Relaxed structures from a DFT study of a neutral Si atom on Ge's site in clean Ge(111)-2×2 with adatoms

They can include metastable forms and reference structures, such as a clean host or a free molecule. Learned potentials proposed many of the starting structures, and made any amorphous part.

A slab (Ge122H12Si), relaxed in r2SCAN+rVV10 with the first 36 atoms held:
135
Lattice="13.8573 0 0 6.9286 12.0007 0 0 0 30" pbc="T T F"
H 4.619 0 6
H 11.548 0 6
H 1.155 2 6
H 8.083 2 6
H 4.619 4 6
H 11.548 4 6
H 8.083 6 6
H 15.012 6 6
H 4.619 8.001 6
H 11.548 8.001 6
H 8.083 10.001 6
H 15.012 10.001 6
Ge 4.619 0 7.54
Ge 11.548 0 7.54
Ge 1.155 2 7.54
Ge 8.083 2 7.54
Ge 4.619 4 7.54
Ge 11.548 4 7.54
Ge 8.083 6 7.54
Ge 15.012 6 7.54
Ge 4.619 8.001 7.54
Ge 11.548 8.001 7.54
Ge 8.083 10.001 7.54
Ge 15.012 10.001 7.54
Ge 0 0 8.357
Ge 6.929 0 8.357
Ge 3.464 2 8.357
Ge 10.393 2 8.357
Ge 6.929 4 8.357
Ge 13.857 4 8.357
Ge 3.464 6 8.357
Ge 10.393 6 8.357
Ge 6.929 8.001 8.357
Ge 13.857 8.001 8.357
Ge 10.393 10.001 8.357
Ge 17.322 10.001 8.357
Ge 0.005 0.009 10.791
Ge 3.453 2.001 10.791
Ge 10.393 2.001 10.804
Ge 6.933 4.009 10.791
Ge 13.862 3.993 10.791
Ge 3.464 6.001 10.805
Ge 10.383 6.001 10.791
Ge 6.933 7.992 10.791
Ge 13.862 8.01 10.791
Ge 10.393 10.001 10.805
Ge 17.312 10.001 10.791
Ge 13.861 11.993 10.791
Ge 2.309 0.001 11.628
Ge 5.772 2 11.559
Ge 12.705 2 11.627
Ge 2.309 3.999 11.629
Ge 9.237 4.002 11.626
Ge 5.776 6 11.629
Ge 12.703 6.002 11.559
Ge 9.237 7.999 11.629
Ge 16.166 8.002 11.628
Ge 5.775 9.999 11.559
Ge 12.704 10.001 11.629
Ge 16.166 11.999 11.627
Ge 5.771 2 13.983
Ge 12.704 6.003 13.983
Ge 5.775 9.998 13.983
Ge 2.305 0.008 14.086
Ge 12.712 2 14.084
Ge 2.305 3.992 14.087
Ge 9.233 4.008 14.083
Ge 5.783 6 14.087
Ge 9.234 7.993 14.087
Ge 16.162 8.008 14.086
Ge 12.711 10.001 14.087
Ge 16.162 11.993 14.084
Ge 8.048 1.999 14.85
Ge 11.566 4.031 14.85
Ge 18.495 11.969 14.85
Ge 4.636 0.027 14.858
Ge 1.155 1.999 14.946
Ge 4.636 3.971 14.858
Ge 8.084 5.999 14.946
Ge 14.98 6 14.858
Ge 4.636 8.028 14.858
Ge 11.564 7.971 14.858
Ge 8.051 10 14.858
Ge 15.013 10 14.946
Ge 4.664 0.076 17.313
Ge 7.991 2.001 17.3
Ge 4.665 3.924 17.313
Ge 11.593 4.08 17.3
Ge 14.923 6 17.313
Ge 11.591 7.923 17.313
Ge 18.519 8.078 17.313
Ge 7.995 10.002 17.313
Ge 18.523 11.92 17.3
Ge 1.154 2.001 17.421
Ge 8.083 6.001 17.421
Ge 15.012 10.001 17.421
Ge 10.394 1.998 17.701
Ge 3.465 5.999 17.737
Ge 10.394 9.999 17.737
Ge 13.858 0.006 18.273
Ge 3.458 2 18.273
Ge 6.934 4.004 18.273
Ge 13.858 3.994 18.272
Ge 10.387 5.997 18.273
Ge 6.932 7.995 18.272
Ge 13.861 8.005 18.272
Ge 17.316 10.003 18.273
Ge 13.862 11.997 18.272
Ge 10.385 2.014 20.08
Ge 17.314 6.014 20.131
Ge 10.385 10.015 20.132
Ge 6.846 0.157 20.775
Ge 3.628 2.008 20.774
Ge 6.842 3.852 20.775
Ge 13.763 4.151 20.775
Ge 10.565 6.002 20.775
Ge 13.769 7.863 20.774
Ge 6.844 8.147 20.773
Ge 17.494 10.015 20.775
Ge 20.688 11.859 20.775
Ge 9.3 0.114 21.301
Ge 12.573 2.004 21.301
Ge 9.297 3.899 21.305
Ge 16.214 4.097 21.296
Ge 5.666 6 21.296
Ge 16.217 7.921 21.3
Ge 9.292 8.094 21.296
Ge 12.595 10.008 21.296
Ge 9.282 11.918 21.3
Ge 5.769 2.002 22.035
Ge 12.704 6.006 22.035
Ge 5.775 9.999 22.035
Si 10.391 2.004 22.578
Ge 17.32 6.004 22.728
Ge 10.391 10.004 22.728

A slab (Ge122H12Si), relaxed in r2SCAN+rVV10 with the first 36 atoms held:
135
Lattice="13.8573 0 0 6.9286 12.0007 0 0 0 30" pbc="T T F"
H 4.619 0 6
H 11.548 0 6
H 1.155 2 6
H 8.083 2 6
H 4.619 4 6
H 11.548 4 6
H 8.083 6 6
H 15.012 6 6
H 4.619 8.001 6
H 11.548 8.001 6
H 8.083 10.001 6
H 15.012 10.001 6
Ge 4.619 0 7.54
Ge 11.548 0 7.54
Ge 1.155 2 7.54
Ge 8.083 2 7.54
Ge 4.619 4 7.54
Ge 11.548 4 7.54
Ge 8.083 6 7.54
Ge 15.012 6 7.54
Ge 4.619 8.001 7.54
Ge 11.548 8.001 7.54
Ge 8.083 10.001 7.54
Ge 15.012 10.001 7.54
Ge 0 0 8.357
Ge 6.929 0 8.357
Ge 3.464 2 8.357
Ge 10.393 2 8.357
Ge 6.929 4 8.357
Ge 13.857 4 8.357
Ge 3.464 6 8.357
Ge 10.393 6 8.357
Ge 6.929 8.001 8.357
Ge 13.857 8.001 8.357
Ge 10.393 10.001 8.357
Ge 17.322 10.001 8.357
Ge 0.004 0.009 10.791
Ge 3.454 2.001 10.791
Ge 10.393 2.001 10.804
Ge 6.933 4.009 10.791
Ge 13.862 3.993 10.792
Ge 3.464 6.001 10.805
Ge 10.383 6.001 10.791
Ge 6.933 7.993 10.791
Ge 13.862 8.01 10.791
Ge 10.393 10.001 10.805
Ge 17.312 10.001 10.791
Ge 13.861 11.993 10.792
Ge 2.309 0.001 11.627
Ge 5.773 2 11.56
Ge 12.705 2 11.627
Ge 2.309 3.999 11.629
Ge 9.237 4.002 11.626
Ge 5.775 6 11.628
Ge 12.703 6.001 11.56
Ge 9.238 7.999 11.628
Ge 16.166 8.002 11.627
Ge 5.774 10 11.56
Ge 12.704 10 11.629
Ge 16.166 11.999 11.627
Ge 5.773 1.999 13.985
Ge 12.704 6.001 13.985
Ge 5.775 9.999 13.985
Ge 2.304 0.008 14.084
Ge 12.712 2 14.084
Ge 2.307 3.993 14.087
Ge 9.233 4.009 14.083
Ge 5.782 6 14.085
Ge 9.234 7.993 14.085
Ge 16.162 8.009 14.084
Ge 12.711 9.999 14.087
Ge 16.162 11.992 14.084
Ge 4.635 0.027 14.856
Ge 1.155 2 14.944
Ge 8.051 1.999 14.853
Ge 4.638 3.971 14.86
Ge 11.565 4.028 14.853
Ge 8.083 6 14.943
Ge 14.981 6 14.856
Ge 4.635 8.028 14.857
Ge 11.564 7.97 14.86
Ge 8.051 10 14.857
Ge 15.012 10 14.944
Ge 18.494 11.971 14.853
Ge 4.661 0.076 17.31
Ge 7.995 2.002 17.306
Ge 4.667 3.923 17.314
Ge 11.59 4.077 17.306
Ge 14.925 6.002 17.309
Ge 11.59 7.921 17.314
Ge 4.662 8.077 17.311
Ge 7.995 10.002 17.311
Ge 18.523 11.92 17.306
Ge 1.155 2.002 17.419
Ge 8.083 6.002 17.417
Ge 15.01 10.002 17.419
Ge 10.397 1.993 17.72
Ge 3.466 5.998 17.736
Ge 10.394 9.998 17.736
Ge 0.004 0.007 18.27
Ge 3.459 2 18.271
Ge 6.937 4.006 18.274
Ge 13.859 3.997 18.267
Ge 10.384 5.996 18.274
Ge 6.931 7.996 18.271
Ge 13.861 8.005 18.271
Ge 17.314 10.001 18.27
Ge 13.859 11.997 18.267
Ge 10.365 2.049 20.112
Ge 17.326 6.012 20.129
Ge 10.381 10.003 20.13
Ge 6.833 0.152 20.769
Ge 3.636 2.008 20.772
Ge 6.891 3.863 20.779
Ge 13.774 4.16 20.769
Ge 10.531 5.965 20.779
Ge 13.765 7.856 20.772
Ge 6.84 8.153 20.773
Ge 17.483 10.021 20.772
Ge 20.687 11.871 20.773
Ge 9.28 0.119 21.284
Ge 12.579 2.024 21.284
Si 9.299 3.896 21.257
Ge 16.221 4.098 21.293
Ge 5.679 6 21.291
Ge 16.218 7.917 21.295
Ge 9.286 8.083 21.291
Ge 12.591 10.002 21.293
Ge 9.285 11.915 21.296
Ge 5.782 2.014 22.024
Ge 12.686 6 22.024
Ge 19.626 10.01 22.028
Ge 10.366 2.047 22.702
Ge 3.47 6.004 22.725
Ge 10.387 9.997 22.725

A slab (Ge122H12Si), relaxed in r2SCAN+rVV10 with the first 36 atoms held:
135
Lattice="13.8573 0 0 6.9286 12.0007 0 0 0 30" pbc="T T F"
H 4.619 0 6
H 11.548 0 6
H 1.155 2 6
H 8.083 2 6
H 4.619 4 6
H 11.548 4 6
H 8.083 6 6
H 15.012 6 6
H 4.619 8.001 6
H 11.548 8.001 6
H 8.083 10.001 6
H 15.012 10.001 6
Ge 4.619 0 7.54
Ge 11.548 0 7.54
Ge 1.155 2 7.54
Ge 8.083 2 7.54
Ge 4.619 4 7.54
Ge 11.548 4 7.54
Ge 8.083 6 7.54
Ge 15.012 6 7.54
Ge 4.619 8.001 7.54
Ge 11.548 8.001 7.54
Ge 8.083 10.001 7.54
Ge 15.012 10.001 7.54
Ge 0 0 8.357
Ge 6.929 0 8.357
Ge 3.464 2 8.357
Ge 10.393 2 8.357
Ge 6.929 4 8.357
Ge 13.857 4 8.357
Ge 3.464 6 8.357
Ge 10.393 6 8.357
Ge 6.929 8.001 8.357
Ge 13.857 8.001 8.357
Ge 10.393 10.001 8.357
Ge 17.322 10.001 8.357
Ge 0.004 0.009 10.791
Ge 3.454 2.001 10.792
Ge 10.392 2.001 10.804
Ge 6.933 4.009 10.792
Ge 13.861 3.993 10.791
Ge 3.464 6.001 10.804
Ge 10.383 6.001 10.791
Ge 6.933 7.993 10.791
Ge 13.862 8.009 10.791
Ge 10.393 10.001 10.804
Ge 17.312 10.001 10.791
Ge 13.862 11.993 10.792
Ge 2.309 0.001 11.627
Ge 5.774 2 11.561
Ge 12.704 2 11.627
Ge 2.308 3.999 11.628
Ge 9.238 4.002 11.627
Ge 5.776 6.001 11.628
Ge 12.703 6 11.561
Ge 9.237 7.999 11.627
Ge 16.166 8.001 11.627
Ge 5.774 10.001 11.561
Ge 12.704 10 11.628
Ge 16.166 11.999 11.628
Ge 5.774 2 13.986
Ge 12.703 6 13.986
Ge 5.774 10 13.986
Ge 2.305 0.008 14.084
Ge 12.711 2 14.085
Ge 2.305 3.993 14.085
Ge 9.234 4.008 14.084
Ge 5.783 6.001 14.085
Ge 9.234 7.993 14.085
Ge 16.162 8.008 14.084
Ge 12.712 10 14.085
Ge 16.163 11.993 14.085
Ge 4.635 0.027 14.856
Ge 1.155 1.999 14.943
Ge 8.052 1.999 14.856
Ge 4.635 3.972 14.856
Ge 11.564 4.027 14.857
Ge 8.084 6 14.943
Ge 14.98 6 14.857
Ge 4.636 8.028 14.857
Ge 11.564 7.972 14.857
Ge 8.052 10 14.857
Ge 15.013 10 14.943
Ge 18.493 11.972 14.856
Ge 4.663 0.077 17.31
Ge 7.994 2.001 17.309
Ge 4.664 3.923 17.309
Ge 11.591 4.077 17.311
Ge 14.924 6.002 17.311
Ge 11.592 7.924 17.311
Ge 4.662 8.077 17.311
Ge 7.996 10.001 17.311
Ge 18.521 11.925 17.31
Ge 1.155 2.001 17.417
Ge 8.083 6.001 17.417
Ge 15.011 10.002 17.417
Ge 10.393 1.998 17.735
Ge 3.465 5.998 17.735
Ge 10.394 10 17.735
Ge 0.004 0.006 18.27
Ge 3.458 2 18.27
Ge 6.932 4.005 18.27
Ge 13.861 3.994 18.269
Ge 10.386 6 18.27
Ge 6.932 7.994 18.269
Ge 13.861 8.007 18.27
Ge 17.314 10.001 18.269
Ge 13.86 11.996 18.269
Ge 10.382 2.014 20.129
Ge 17.316 6.011 20.129
Ge 10.387 10.017 20.129
Ge 6.832 0.167 20.775
Ge 3.65 2.008 20.775
Ge 6.829 3.843 20.775
Ge 13.778 4.147 20.771
Ge 10.554 6.003 20.771
Ge 13.766 7.868 20.771
Ge 6.841 8.142 20.771
Ge 17.482 10.014 20.771
Ge 20.703 11.863 20.771
Ge 9.283 0.104 21.299
Ge 12.592 2.004 21.29
Ge 9.28 3.91 21.303
Ge 2.37 4.095 21.299
Ge 5.661 5.995 21.299
Ge 16.215 7.917 21.294
Ge 9.29 8.098 21.29
Ge 12.59 10.014 21.299
Ge 9.295 11.92 21.304
Si 5.772 2.003 21.93
Ge 12.701 6.003 22.026
Ge 19.63 10.003 22.026
Ge 10.392 2.004 22.728
Ge 17.319 6.005 22.728
Ge 10.39 10.003 22.728

A slab (Ge122H12Si), relaxed in r2SCAN+rVV10 with the first 36 atoms held:
135
Lattice="13.8573 0 0 6.9286 12.0007 0 0 0 30" pbc="T T F"
H 4.619 0 6
H 11.548 0 6
H 1.155 2 6
H 8.083 2 6
H 4.619 4 6
H 11.548 4 6
H 8.083 6 6
H 15.012 6 6
H 4.619 8.001 6
H 11.548 8.001 6
H 8.083 10.001 6
H 15.012 10.001 6
Ge 4.619 0 7.54
Ge 11.548 0 7.54
Ge 1.155 2 7.54
Ge 8.083 2 7.54
Ge 4.619 4 7.54
Ge 11.548 4 7.54
Ge 8.083 6 7.54
Ge 15.012 6 7.54
Ge 4.619 8.001 7.54
Ge 11.548 8.001 7.54
Ge 8.083 10.001 7.54
Ge 15.012 10.001 7.54
Ge 0 0 8.357
Ge 6.929 0 8.357
Ge 3.464 2 8.357
Ge 10.393 2 8.357
Ge 6.929 4 8.357
Ge 13.857 4 8.357
Ge 3.464 6 8.357
Ge 10.393 6 8.357
Ge 6.929 8.001 8.357
Ge 13.857 8.001 8.357
Ge 10.393 10.001 8.357
Ge 17.322 10.001 8.357
Ge 0.004 0.009 10.791
Ge 3.456 2.001 10.792
Ge 10.393 2.001 10.804
Ge 6.933 4.009 10.791
Ge 13.861 3.993 10.791
Ge 3.464 6.001 10.804
Ge 10.383 6.001 10.791
Ge 6.932 7.994 10.792
Ge 13.861 8.008 10.792
Ge 10.393 10.001 10.804
Ge 17.312 10.002 10.791
Ge 13.862 11.994 10.791
Ge 2.309 0.002 11.626
Ge 5.776 2 11.563
Ge 12.704 2 11.628
Ge 2.309 3.998 11.626
Ge 9.238 4.001 11.628
Ge 5.776 6 11.626
Ge 12.702 5.999 11.563
Ge 9.237 7.999 11.626
Ge 16.166 8.002 11.626
Ge 12.705 10.001 11.626
Ge 19.63 10.002 11.563
Ge 16.166 11.999 11.628
Ge 5.779 2 13.989
Ge 12.7 5.996 13.989
Ge 19.629 10.005 13.989
Ge 2.305 0.008 14.082
Ge 12.711 2 14.085
Ge 2.305 3.992 14.083
Ge 9.234 4.008 14.085
Ge 5.784 6 14.083
Ge 9.233 7.992 14.083
Ge 16.162 8.009 14.082
Ge 12.712 10.001 14.083
Ge 16.162 11.993 14.085
Ge 4.635 0.027 14.853
Ge 1.155 1.999 14.943
Ge 8.057 1.999 14.862
Ge 4.636 3.972 14.853
Ge 11.562 4.023 14.862
Ge 8.084 5.999 14.943
Ge 14.98 6 14.853
Ge 4.636 8.028 14.853
Ge 11.564 7.972 14.853
Ge 8.052 10 14.853
Ge 15.013 10 14.943
Ge 18.49 11.977 14.862
Ge 4.66 0.077 17.306
Ge 8.005 2.001 17.316
Ge 4.661 3.923 17.305
Ge 11.586 4.069 17.316
Ge 14.925 6.003 17.305
Ge 11.593 7.925 17.305
Ge 4.664 8.075 17.305
Ge 7.996 10 17.305
Ge 18.516 11.932 17.315
Ge 15.01 2.001 17.417
Ge 8.084 6 17.417
Ge 15.012 10.003 17.417
Ge 3.465 5.999 17.731
Ge 10.394 9.999 17.731
Ge 10.394 1.998 17.802
Ge 0.003 0.002 18.262
Ge 3.457 2 18.266
Ge 6.929 4.003 18.263
Ge 13.859 3.999 18.262
Ge 10.39 6.001 18.263
Ge 6.932 7.995 18.266
Ge 13.861 8.006 18.266
Ge 17.319 9.999 18.262
Ge 13.857 11.998 18.262
Ge 17.314 6.015 20.125
Ge 10.385 10.015 20.125
Si 10.385 2.014 20.158
Ge 6.844 0.154 20.761
Ge 3.632 2.009 20.768
Ge 6.84 3.856 20.761
Ge 13.766 4.151 20.761
Ge 10.562 6.005 20.761
Ge 13.766 7.86 20.767
Ge 6.842 8.151 20.767
Ge 17.491 10.013 20.76
Ge 20.69 11.86 20.76
Ge 9.301 0.117 21.251
Ge 12.57 2.005 21.251
Ge 9.297 3.898 21.254
Ge 16.216 4.097 21.287
Ge 5.666 6.003 21.287
Ge 16.215 7.921 21.291
Ge 9.29 8.095 21.287
Ge 12.594 10.007 21.287
Ge 9.283 11.919 21.292
Ge 5.775 2.003 22.025
Ge 12.7 6.001 22.025
Ge 19.628 10.005 22.024
Ge 10.391 2.004 22.7
Ge 17.319 6.005 22.721
Ge 10.39 10.004 22.722

A slab (Ge122H12Si), relaxed in r2SCAN+rVV10 with the first 36 atoms held:
135
Lattice="13.8573 0 0 6.9286 12.0007 0 0 0 30" pbc="T T F"
H 4.619 0 6
H 11.548 0 6
H 1.155 2 6
H 8.083 2 6
H 4.619 4 6
H 11.548 4 6
H 8.083 6 6
H 15.012 6 6
H 4.619 8.001 6
H 11.548 8.001 6
H 8.083 10.001 6
H 15.012 10.001 6
Ge 4.619 0 7.54
Ge 11.548 0 7.54
Ge 1.155 2 7.54
Ge 8.083 2 7.54
Ge 4.619 4 7.54
Ge 11.548 4 7.54
Ge 8.083 6 7.54
Ge 15.012 6 7.54
Ge 4.619 8.001 7.54
Ge 11.548 8.001 7.54
Ge 8.083 10.001 7.54
Ge 15.012 10.001 7.54
Ge 0 0 8.357
Ge 6.929 0 8.357
Ge 3.464 2 8.357
Ge 10.393 2 8.357
Ge 6.929 4 8.357
Ge 13.857 4 8.357
Ge 3.464 6 8.357
Ge 10.393 6 8.357
Ge 6.929 8.001 8.357
Ge 13.857 8.001 8.357
Ge 10.393 10.001 8.357
Ge 17.322 10.001 8.357
Ge 0.004 0.009 10.791
Ge 3.454 2.001 10.791
Ge 10.392 2.001 10.804
Ge 6.933 4.009 10.791
Ge 13.862 3.993 10.792
Ge 3.464 6.001 10.804
Ge 10.383 6.001 10.791
Ge 6.933 7.993 10.791
Ge 13.862 8.009 10.791
Ge 10.392 10.001 10.805
Ge 17.311 10.002 10.792
Ge 13.862 11.993 10.791
Ge 2.309 0.001 11.627
Ge 9.237 -0.001 11.629
Ge 5.774 2 11.559
Ge 12.704 2 11.627
Ge 2.309 3.999 11.629
Ge 9.237 4.001 11.627
Ge 5.776 6 11.627
Ge 12.703 6 11.56
Ge 9.237 7.999 11.629
Ge 16.166 8.002 11.627
Ge 5.774 10.001 11.56
Ge 12.704 10 11.627
Ge 5.774 1.999 13.984
Ge 12.702 6 13.985
Ge 5.774 10 13.985
Ge 2.305 0.008 14.084
Ge 12.711 2 14.084
Ge 2.307 3.993 14.087
Ge 9.233 4.008 14.084
Ge 5.783 6 14.084
Ge 9.233 7.992 14.087
Ge 16.162 8.008 14.083
Ge 12.712 10 14.084
Ge 16.162 11.994 14.087
Ge 4.635 0.027 14.855
Ge 1.155 1.999 14.943
Ge 8.049 2.001 14.858
Ge 4.639 3.97 14.858
Ge 11.564 4.027 14.855
Ge 8.083 5.998 14.945
Ge 14.98 6 14.855
Ge 4.636 8.027 14.855
Ge 11.565 7.972 14.857
Ge 8.051 10 14.857
Ge 15.013 9.999 14.943
Ge 18.493 11.972 14.855
Ge 4.663 0.078 17.308
Ge 7.993 2.005 17.312
Ge 4.667 3.923 17.312
Ge 11.591 4.078 17.309
Ge 14.923 6.002 17.309
Ge 11.593 7.925 17.31
Ge 4.663 8.078 17.309
Ge 7.996 10.003 17.311
Ge 18.521 11.924 17.309
Ge 15.011 2.002 17.417
Ge 8.081 5.998 17.419
Ge 15.012 10.002 17.417
Ge 10.393 1.999 17.729
Ge 3.465 5.999 17.729
Ge 10.395 10 17.734
Ge 0.003 0.007 18.271
Ge 3.458 2.001 18.267
Ge 6.933 4.007 18.29
Ge 13.859 3.996 18.268
Ge 10.386 6.001 18.267
Ge 6.933 7.995 18.266
Ge 13.862 8.007 18.272
Ge 17.316 10 18.269
Ge 13.861 11.996 18.267
Ge 10.372 2.015 20.122
Ge 3.464 6.003 20.122
Ge 10.389 10.022 20.127
Si 6.848 3.876 20.736
Ge 6.845 0.164 20.767
Ge 3.642 2.017 20.767
Ge 13.769 4.153 20.77
Ge 10.547 6.003 20.768
Ge 13.77 7.864 20.774
Ge 6.843 8.137 20.768
Ge 17.492 10.008 20.77
Ge 20.697 11.865 20.774
Ge 9.287 0.095 21.291
Ge 12.58 2.012 21.289
Ge 9.246 3.918 21.27
Ge 16.218 4.094 21.291
Ge 5.685 5.97 21.265
Ge 16.228 7.91 21.293
Ge 9.292 8.101 21.284
Ge 12.596 10.016 21.294
Ge 9.294 11.927 21.299
Ge 5.808 2.063 21.981
Ge 12.693 6.003 22.025
Ge 5.777 9.996 22.025
Ge 10.366 2.015 22.715
Ge 3.485 5.988 22.715
Ge 10.392 10.006 22.723

A slab (Ge122H12Si), relaxed in r2SCAN+rVV10 with the first 36 atoms held:
135
Lattice="13.8573 0 0 6.9286 12.0007 0 0 0 30" pbc="T T F"
H 4.619 0 6
H 11.548 0 6
H 1.155 2 6
H 8.083 2 6
H 4.619 4 6
H 11.548 4 6
H 8.083 6 6
H 15.012 6 6
H 4.619 8.001 6
H 11.548 8.001 6
H 8.083 10.001 6
H 15.012 10.001 6
Ge 4.619 0 7.54
Ge 11.548 0 7.54
Ge 1.155 2 7.54
Ge 8.083 2 7.54
Ge 4.619 4 7.54
Ge 11.548 4 7.54
Ge 8.083 6 7.54
Ge 15.012 6 7.54
Ge 4.619 8.001 7.54
Ge 11.548 8.001 7.54
Ge 8.083 10.001 7.54
Ge 15.012 10.001 7.54
Ge 0 0 8.357
Ge 6.929 0 8.357
Ge 3.464 2 8.357
Ge 10.393 2 8.357
Ge 6.929 4 8.357
Ge 13.857 4 8.357
Ge 3.464 6 8.357
Ge 10.393 6 8.357
Ge 6.929 8.001 8.357
Ge 13.857 8.001 8.357
Ge 10.393 10.001 8.357
Ge 17.322 10.001 8.357
Ge 0.005 0.009 10.791
Ge 3.457 2.001 10.792
Ge 10.393 2.001 10.804
Ge 6.933 4.009 10.791
Ge 13.862 3.993 10.791
Ge 3.464 6.001 10.804
Ge 10.383 6.001 10.791
Ge 6.932 7.995 10.792
Ge 13.86 8.007 10.792
Ge 10.393 10.001 10.804
Ge 17.312 10.001 10.791
Ge 13.861 11.993 10.791
Ge 2.309 0.002 11.626
Ge 5.777 2 11.564
Ge 12.705 2 11.625
Ge 2.309 3.998 11.627
Ge 9.237 4.002 11.625
Ge 5.776 6.001 11.627
Ge 12.701 5.998 11.564
Ge 9.237 7.999 11.627
Ge 16.166 8.002 11.626
Ge 12.704 10 11.627
Ge 19.63 10.003 11.564
Ge 16.166 11.999 11.625
Ge 5.78 2 13.991
Ge 12.7 5.995 13.991
Ge 19.628 10.006 13.991
Ge 2.305 0.009 14.083
Ge 12.711 2 14.081
Ge 2.305 3.992 14.084
Ge 9.234 4.008 14.081
Ge 5.784 6.001 14.084
Ge 9.233 7.993 14.084
Ge 16.161 8.009 14.083
Ge 12.712 10 14.084
Ge 16.162 11.993 14.081
Ge 4.636 0.027 14.854
Ge 1.154 1.999 14.943
Ge 8.059 1.999 14.861
Ge 4.636 3.972 14.854
Ge 11.56 4.021 14.861
Ge 8.084 5.999 14.943
Ge 14.98 5.999 14.854
Ge 4.635 8.028 14.854
Ge 11.564 7.971 14.854
Ge 8.051 10.001 14.854
Ge 15.013 10.001 14.943
Ge 18.489 11.979 14.861
Ge 4.668 0.078 17.307
Ge 8.046 2.001 17.316
Ge 4.669 3.922 17.307
Ge 11.565 4.032 17.316
Ge 14.92 5.997 17.307
Ge 11.59 7.918 17.307
Ge 18.518 8.083 17.307
Ge 7.991 10.006 17.307
Ge 18.495 11.968 17.315
Ge 1.155 2.001 17.418
Ge 8.083 6.002 17.417
Ge 15.011 10.001 17.418
Ge 3.465 5.999 17.73
Ge 10.394 9.999 17.73
Si 10.394 1.998 17.779
Ge 6.942 0.003 18.261
Ge 13.849 0.01 18.262
Ge 3.46 1.999 18.266
Ge 6.943 3.997 18.261
Ge 13.848 3.99 18.261
Ge 10.388 5.987 18.262
Ge 6.93 7.997 18.265
Ge 13.86 8.004 18.266
Ge 17.317 10.013 18.261
Ge 10.385 2.014 20.11
Ge 17.314 6.014 20.124
Ge 10.385 10.015 20.124
Ge 6.84 0.15 20.762
Ge 3.631 2.008 20.768
Ge 6.836 3.86 20.762
Ge 13.772 4.152 20.762
Ge 10.561 6.011 20.762
Ge 13.767 7.86 20.767
Ge 6.842 8.151 20.767
Ge 17.49 10.006 20.762
Ge 20.697 11.858 20.762
Ge 9.287 0.093 21.279
Ge 12.598 2.004 21.28
Ge 9.284 3.921 21.284
Ge 16.219 4.098 21.286
Ge 5.664 6.005 21.286
Ge 16.215 7.917 21.291
Ge 9.29 8.098 21.286
Ge 12.592 10.005 21.286
Ge 9.286 11.918 21.291
Ge 5.774 2.003 22.024
Ge 12.7 6.002 22.024
Ge 19.629 10.004 22.024
Ge 10.391 2.004 22.695
Ge 17.32 6.004 22.72
Ge 10.391 10.004 22.72
